Relaxed structures from a DFT study of the etch step *HfF5 + HF(g) → *HfF5-F + H (on 1 O) (HF splitting its H-F bond) on fluorinated monoclinic HfO2(-111), with 18.3 F per nm²

They can include metastable forms and reference structures, such as a clean host or a free molecule. Learned potentials proposed many of the starting structures, and made any amorphous part.

A slab (F49HHf36O48), relaxed in r2SCAN+rVV10 with the first 48 atoms held:
134
Lattice="11.8704 0 0 -4.9449 11.0328 0 0 0 25" pbc="T T F"
F 9.338 1.95 6.002
F 3.736 5.632 6
F -1.868 9.308 6
F 6.496 1.331 6.55
F 0.893 5.012 6.549
F 7.156 8.689 6.55
F 2.478 2.904 6.79
F 8.741 6.584 6.793
F 3.136 10.257 6.793
F -0.059 2.375 6.91
F 6.208 6.051 6.912
F 0.603 9.726 6.913
F 7.902 3.656 7.112
F 2.297 7.333 7.113
F -3.308 11.009 7.113
F 10.588 0.273 7.436
F 4.982 3.952 7.436
F -0.624 7.63 7.437
O 4.238 0.622 7.831
Hf 9.644 2.478 7.787
O -1.368 4.301 7.831
Hf 4.039 6.155 7.787
O 4.898 7.978 7.832
Hf -1.566 9.832 7.787
Hf 6.326 0.195 8.047
Hf 0.721 3.875 8.045
Hf 6.986 7.552 8.046
Hf 3.796 2.488 8.232
Hf -1.809 6.166 8.234
Hf 4.457 9.844 8.233
F 8.348 0.873 8.5
F 2.743 4.551 8.499
F -2.862 8.229 8.502
Hf 0.484 0.349 8.714
Hf 6.749 4.027 8.713
Hf 1.143 7.705 8.713
F 1.806 2.053 8.871
O 5.873 2.157 8.941
F 8.072 5.729 8.873
O 0.267 5.835 8.941
F 2.467 9.407 8.875
O 6.533 9.512 8.942
O -0.677 2.062 9.205
O 5.588 5.74 9.205
O -0.017 9.419 9.206
O 8.494 3.226 9.455
O 2.889 6.904 9.455
O -2.716 10.583 9.456
O 3.813 2.909 10.174
O -1.792 6.598 10.166
O 4.472 10.266 10.187
O 6.617 0.212 10.51
O 0.998 3.879 10.479
O 7.257 7.562 10.486
O 0.207 0.252 10.82
O 6.482 3.923 10.818
O 0.873 7.611 10.817
Hf 5.486 1.979 11.109
Hf -0.097 5.65 11.085
Hf 6.159 9.334 11.121
O 4.206 0.421 11.253
Hf -0.286 2.315 11.295
O -1.401 4.102 11.252
Hf 5.972 5.99 11.288
O 4.871 7.773 11.285
Hf 0.377 9.679 11.306
O 9.628 1.686 11.54
Hf 8.541 3.479 11.486
O 4.024 5.358 11.514
Hf 2.921 7.139 11.51
Hf -2.679 10.825 11.516
O -1.565 9.042 11.55
Hf 8.373 0.105 11.747
Hf 2.756 3.803 11.73
Hf -2.86 7.49 11.709
O 1.766 1.849 11.976
O 8.029 5.529 11.982
O 2.431 9.201 12
O 1.63 5.574 12.33
O -3.956 9.263 12.332
O 7.25 1.904 12.373
O -1.184 6.525 12.627
O 4.452 2.864 12.665
O 5.087 10.201 12.7
O -0.243 2.613 13.33
O 5.989 6.19 13.344
O 0.44 10.004 13.352
O 2.636 0.053 13.61
O 8.859 3.693 13.596
O 3.26 7.333 13.583
O -3.235 7.292 13.845
F 0.164 0.077 13.944
O 2.362 3.631 13.859
F 0.785 7.45 13.904
O 3.039 10.964 13.93
Hf 1.484 1.774 14.064
F 6.413 3.712 14.123
Hf 7.74 5.445 14.077
Hf 2.15 9.093 14.086
F -0.116 4.921 14.308
F 6.227 8.537 14.319
F 5.54 1.334 14.481
Hf 7.643 1.953 14.545
Hf -1.181 6.973 14.564
Hf 4.386 3.317 14.67
Hf 1.912 5.631 14.719
Hf 5.157 10.639 14.695
O 9.666 1.52 14.804
Hf -3.639 9.261 14.762
O -1.539 8.859 14.887
Hf -1.387 3.347 15.045
O 3.963 5.212 14.964
Hf 4.86 6.993 15.023
Hf -0.728 10.703 15.052
F 3.982 9.036 15.227
F -2.35 5.468 15.348
F 3.197 1.799 15.378
F 0.319 2.126 15.677
F 6.63 5.881 15.688
F 1.046 9.55 15.699
F 8.342 3.361 15.884
F 2.61 7.158 15.869
F -2.805 10.696 15.943
F 0.129 6.577 16.007
F 6.617 10.139 16.004
F 1.735 4.48 16.218
F 8.188 8.064 16.237
F 7.323 1.029 16.282
F 5.349 3.14 16.314
H 8.401 0.369 16.75
F 4.532 0.15 16.847
F -1.099 3.795 16.849
F 5.108 7.464 16.833
F 4.326 10.9 16.769

A slab (F49HHf36O48), relaxed in r2SCAN+rVV10 with the first 48 atoms held:
134
Lattice="11.8704 0 0 -4.9449 11.0328 0 0 0 25" pbc="T T F"
F 9.338 1.95 6.002
F 3.736 5.632 6
F -1.868 9.308 6
F 6.496 1.331 6.55
F 0.893 5.012 6.549
F 7.156 8.689 6.55
F 2.478 2.904 6.79
F 8.741 6.584 6.793
F 3.136 10.257 6.793
F -0.059 2.375 6.91
F 6.208 6.051 6.912
F 0.603 9.726 6.913
F 7.902 3.656 7.112
F 2.297 7.333 7.113
F -3.308 11.009 7.113
F 10.588 0.273 7.436
F 4.982 3.952 7.436
F -0.624 7.63 7.437
O 4.238 0.622 7.831
Hf 9.644 2.478 7.787
O -1.368 4.301 7.831
Hf 4.039 6.155 7.787
O 4.898 7.978 7.832
Hf -1.566 9.832 7.787
Hf 6.326 0.195 8.047
Hf 0.721 3.875 8.045
Hf 6.986 7.552 8.046
Hf 3.796 2.488 8.232
Hf -1.809 6.166 8.234
Hf 4.457 9.844 8.233
F 8.348 0.873 8.5
F 2.743 4.551 8.499
F -2.862 8.229 8.502
Hf 0.484 0.349 8.714
Hf 6.749 4.027 8.713
Hf 1.143 7.705 8.713
F 1.806 2.053 8.871
O 5.873 2.157 8.941
F 8.072 5.729 8.873
O 0.267 5.835 8.941
F 2.467 9.407 8.875
O 6.533 9.512 8.942
O -0.677 2.062 9.205
O 5.588 5.74 9.205
O -0.017 9.419 9.206
O 8.494 3.226 9.455
O 2.889 6.904 9.455
O -2.716 10.583 9.456
O 3.815 2.912 10.168
O -1.797 6.595 10.167
O 4.473 10.27 10.185
O 6.611 0.203 10.495
O 0.994 3.872 10.462
O 7.254 7.563 10.486
O 0.212 0.253 10.819
O 6.478 3.928 10.815
O 0.871 7.61 10.813
Hf 5.51 1.972 11.092
Hf -0.103 5.645 11.079
Hf 6.153 9.336 11.113
O -1.398 4.097 11.249
O 4.208 0.424 11.263
Hf -0.291 2.314 11.292
Hf 5.974 5.992 11.295
O 4.868 7.776 11.295
Hf 0.37 9.672 11.29
O 9.637 1.689 11.544
Hf 8.53 3.475 11.514
O 4.03 5.356 11.522
Hf 2.919 7.131 11.505
O -1.575 9.042 11.535
Hf -2.678 10.827 11.512
Hf 8.36 0.136 11.749
Hf 2.74 3.808 11.704
Hf -2.862 7.486 11.711
O 1.767 1.856 11.983
O 8.015 5.533 11.993
O 2.439 9.194 11.985
O 7.252 1.907 12.344
O 1.628 5.566 12.302
O -3.956 9.262 12.335
O 4.437 2.867 12.634
O -1.173 6.528 12.628
O 5.089 10.224 12.69
O -0.248 2.601 13.343
O 0.411 9.944 13.333
O 5.992 6.23 13.359
O 2.632 0.044 13.621
O 8.932 3.755 13.6
O 3.257 7.292 13.608
O 2.384 3.646 13.85
O -3.224 7.291 13.84
F 0.16 0.104 13.891
F 6.445 3.738 13.948
F 0.822 7.415 13.912
O 3.026 10.977 13.896
Hf 2.139 9.107 14.041
Hf 1.497 1.783 14.071
Hf 7.756 5.445 14.094
F 5.494 1.236 14.318
F -0.09 4.913 14.327
F 6.216 8.56 14.307
Hf 4.448 3.29 14.576
Hf -1.151 6.947 14.567
Hf -3.626 9.267 14.725
Hf 5.15 10.646 14.657
Hf 7.523 1.899 14.769
Hf 1.947 5.604 14.753
O -1.534 8.827 14.897
O 9.622 1.487 14.954
Hf -1.403 3.317 15.021
O 4.039 5.154 15.004
Hf 4.866 6.989 15.019
Hf -0.727 10.668 15.053
F 3.949 9.048 15.157
F 3.244 1.836 15.374
F -2.353 5.507 15.39
F 0.343 2.112 15.682
F 6.599 5.867 15.711
F 1.029 9.486 15.676
F 8.318 3.401 15.897
F 6.685 10.196 15.939
F -2.753 10.682 15.948
F 5.765 2.892 16.024
F 0.212 6.57 16
F 2.774 7.046 15.957
F 1.781 4.446 16.244
F 8.156 8.084 16.216
F 7.32 0.802 16.279
F 4.591 0.192 16.817
F -1.079 3.826 16.81
F 5.235 7.774 16.766
F 4.539 10.411 17.029
H 4.822 9.532 17.246

A slab (F49HHf36O48), relaxed in r2SCAN+rVV10 with the first 48 atoms held:
134
Lattice="11.8704 0 0 -4.9449 11.0328 0 0 0 25" pbc="T T F"
F 9.338 1.95 6.002
F 3.736 5.632 6
F -1.868 9.308 6
F 6.496 1.331 6.55
F 0.893 5.012 6.549
F 7.156 8.689 6.55
F 2.478 2.904 6.79
F 8.741 6.584 6.793
F 3.136 10.257 6.793
F -0.059 2.375 6.91
F 6.208 6.051 6.912
F 0.603 9.726 6.913
F 7.902 3.656 7.112
F 2.297 7.333 7.113
F -3.308 11.009 7.113
F 10.588 0.273 7.436
F 4.982 3.952 7.436
F -0.624 7.63 7.437
O 4.238 0.622 7.831
Hf 9.644 2.478 7.787
O -1.368 4.301 7.831
Hf 4.039 6.155 7.787
O 4.898 7.978 7.832
Hf -1.566 9.832 7.787
Hf 6.326 0.195 8.047
Hf 0.721 3.875 8.045
Hf 6.986 7.552 8.046
Hf 3.796 2.488 8.232
Hf -1.809 6.166 8.234
Hf 4.457 9.844 8.233
F 8.348 0.873 8.5
F 2.743 4.551 8.499
F -2.862 8.229 8.502
Hf 0.484 0.349 8.714
Hf 6.749 4.027 8.713
Hf 1.143 7.705 8.713
F 1.806 2.053 8.871
O 5.873 2.157 8.941
F 8.072 5.729 8.873
O 0.267 5.835 8.941
F 2.467 9.407 8.875
O 6.533 9.512 8.942
O -0.677 2.062 9.205
O 5.588 5.74 9.205
O -0.017 9.419 9.206
O 8.494 3.226 9.455
O 2.889 6.904 9.455
O -2.716 10.583 9.456
O 3.814 2.912 10.173
O -1.792 6.582 10.167
O 4.469 10.271 10.172
O 6.605 0.212 10.496
O 0.998 3.867 10.482
O 7.262 7.567 10.476
O 0.215 0.253 10.817
O 6.477 3.926 10.821
O 0.863 7.599 10.814
Hf 5.51 1.978 11.092
Hf -0.091 5.64 11.086
Hf 6.147 9.334 11.095
O 4.86 7.776 11.242
O 4.208 0.424 11.273
Hf -0.302 2.306 11.311
O -1.391 4.092 11.277
Hf 5.97 5.999 11.3
Hf 0.367 9.667 11.297
O 9.622 1.688 11.517
Hf 8.537 3.48 11.534
Hf 2.922 7.143 11.514
O -1.591 9.039 11.528
Hf -2.677 10.83 11.496
O 4.035 5.356 11.552
Hf 8.357 0.124 11.726
Hf 2.741 3.802 11.72
Hf -2.864 7.475 11.686
O 1.772 1.84 11.996
O 8.012 5.538 11.978
O 2.412 9.195 11.968
O 1.641 5.563 12.326
O -3.985 9.272 12.35
O 7.253 1.912 12.363
O 4.43 2.853 12.644
O -1.177 6.52 12.623
O 5.117 10.222 12.648
O 0.374 9.911 13.342
O -0.268 2.501 13.371
O 6.029 6.358 13.35
O 8.92 3.785 13.64
O 3.305 7.402 13.597
O -2.358 11.017 13.619
O -3.211 7.314 13.816
O 2.982 10.933 13.835
O 2.36 3.602 13.865
F 6.417 3.787 13.912
F 0.826 7.382 13.893
Hf 1.464 1.751 14.078
Hf 7.753 5.471 14.085
Hf 2.11 9.085 14.064
F 5.493 1.208 14.318
F -0.143 4.857 14.318
F -4.806 11.03 14.292
F 6.146 8.723 14.534
Hf 4.442 3.278 14.577
Hf -1.144 6.904 14.565
Hf -3.555 9.256 14.599
Hf 4.979 10.629 14.627
O 9.557 1.506 14.705
Hf 7.532 1.933 14.696
Hf 1.914 5.551 14.775
O 4.026 5.157 14.912
O -1.524 8.791 14.933
Hf 4.847 7 15.05
Hf -0.736 10.656 15.079
Hf -1.413 3.267 15.214
F 3.257 1.789 15.355
F -2.456 5.607 15.429
F 3.806 9.134 15.392
F 0.4 2.234 15.73
F 6.589 5.815 15.69
F 0.989 9.477 15.693
F 8.384 3.352 15.946
F 2.729 7.015 15.916
F -2.807 10.665 15.938
F 5.815 2.878 15.984
F 0.244 6.54 15.975
F 7.448 0.763 16.194
F 7.959 8.292 16.196
F 1.846 4.413 16.277
F 5.734 10.696 16.457
F -0.92 4.259 16.747
F 4.58 0.187 16.837
F 5.138 7.486 16.848
H 10.42 1.016 17.067
F 10.21 1.953 17.168

A slab (F49HHf36O48), relaxed in r2SCAN+rVV10 with the first 48 atoms held:
134
Lattice="11.8704 0 0 -4.9449 11.0328 0 0 0 25" pbc="T T F"
F 9.338 1.95 6.002
F 3.736 5.632 6
F -1.868 9.308 6
F 6.496 1.331 6.55
F 0.893 5.012 6.549
F 7.156 8.689 6.55
F 2.478 2.904 6.79
F 8.741 6.584 6.793
F 3.136 10.257 6.793
F -0.059 2.375 6.91
F 6.208 6.051 6.912
F 0.603 9.726 6.913
F 7.902 3.656 7.112
F 2.297 7.333 7.113
F -3.308 11.009 7.113
F 10.588 0.273 7.436
F 4.982 3.952 7.436
F -0.624 7.63 7.437
O 4.238 0.622 7.831
Hf 9.644 2.478 7.787
O -1.368 4.301 7.831
Hf 4.039 6.155 7.787
O 4.898 7.978 7.832
Hf -1.566 9.832 7.787
Hf 6.326 0.195 8.047
Hf 0.721 3.875 8.045
Hf 6.986 7.552 8.046
Hf 3.796 2.488 8.232
Hf -1.809 6.166 8.234
Hf 4.457 9.844 8.233
F 8.348 0.873 8.5
F 2.743 4.551 8.499
F -2.862 8.229 8.502
Hf 0.484 0.349 8.714
Hf 6.749 4.027 8.713
Hf 1.143 7.705 8.713
F 1.806 2.053 8.871
O 5.873 2.157 8.941
F 8.072 5.729 8.873
O 0.267 5.835 8.941
F 2.467 9.407 8.875
O 6.533 9.512 8.942
O -0.677 2.062 9.205
O 5.588 5.74 9.205
O -0.017 9.419 9.206
O 8.494 3.226 9.455
O 2.889 6.904 9.455
O -2.716 10.583 9.456
O 3.796 2.876 10.178
O -1.808 6.588 10.179
O 4.477 10.249 10.195
O 6.621 0.2 10.517
O 0.986 3.869 10.469
O 7.25 7.6 10.544
O 0.206 0.25 10.81
O 6.471 3.92 10.814
O 0.863 7.587 10.812
Hf 5.513 1.963 11.083
Hf -0.135 5.677 11.113
Hf -0.307 2.294 11.227
Hf 6.125 9.35 11.184
O 4.228 0.412 11.265
O -1.389 4.096 11.299
Hf 5.965 5.992 11.294
O 4.846 7.766 11.297
Hf 0.376 9.655 11.287
O 9.642 1.698 11.451
Hf 8.537 3.496 11.531
O 3.986 5.328 11.496
Hf 2.916 7.113 11.497
O -1.596 9.051 11.488
Hf -2.676 10.834 11.514
Hf 2.731 3.77 11.72
Hf -2.851 7.501 11.746
Hf 8.396 0.116 11.763
O 8.01 5.552 11.944
O 1.692 1.85 12.047
O 2.43 9.15 11.97
O 7.267 1.927 12.341
O 1.573 5.52 12.381
O -3.958 9.328 12.414
O 4.434 2.846 12.643
O -1.16 6.551 12.691
O 5.068 10.222 12.756
O 5.912 6.139 13.322
O 0.344 9.72 13.337
O -0.21 2.814 13.391
H 0.075 3.74 13.363
O 2.766 0.123 13.553
O 8.821 3.822 13.647
O 3.219 7.251 13.602
O 8.585 7.3 13.841
O 2.862 10.904 13.785
O 2.401 3.595 13.894
F 6.415 3.715 13.949
F 0.039 0.293 13.958
Hf 7.704 5.475 14.05
O 9.498 1.627 14.128
Hf 2.127 9.026 14.053
F 5.516 1.131 14.243
Hf 1.571 1.683 14.185
F 6.175 8.396 14.24
F 0.773 7.307 14.277
Hf 7.55 1.894 14.537
Hf 4.489 3.258 14.586
F -0.177 4.974 14.62
Hf 2.019 5.563 14.686
Hf -1.303 6.966 14.734
Hf -3.826 9.247 14.759
Hf 4.928 10.869 14.811
O -1.737 8.904 14.936
O 4.049 5.107 15.027
Hf -0.73 10.606 14.984
Hf 4.846 6.987 15.076
Hf 10.413 3.18 15.331
F 3.927 9.095 15.25
F 3.324 1.817 15.427
F 9.337 5.486 15.457
F 0.592 2.529 15.711
F 6.564 5.792 15.69
F 1.085 9.641 15.677
F -3.162 10.98 15.715
F 2.754 7.066 15.915
F 6.414 10.006 15.922
F 8.144 0.532 16.004
F 5.871 2.676 15.967
F 8.421 3.078 15.993
F 10.52 1.296 16.221
F 8.057 8.056 16.235
F 1.704 4.739 16.345
F -0.442 6.905 16.429
F 5.191 7.527 16.846
F -0.659 10.989 16.833
F -1.202 3.911 17.036
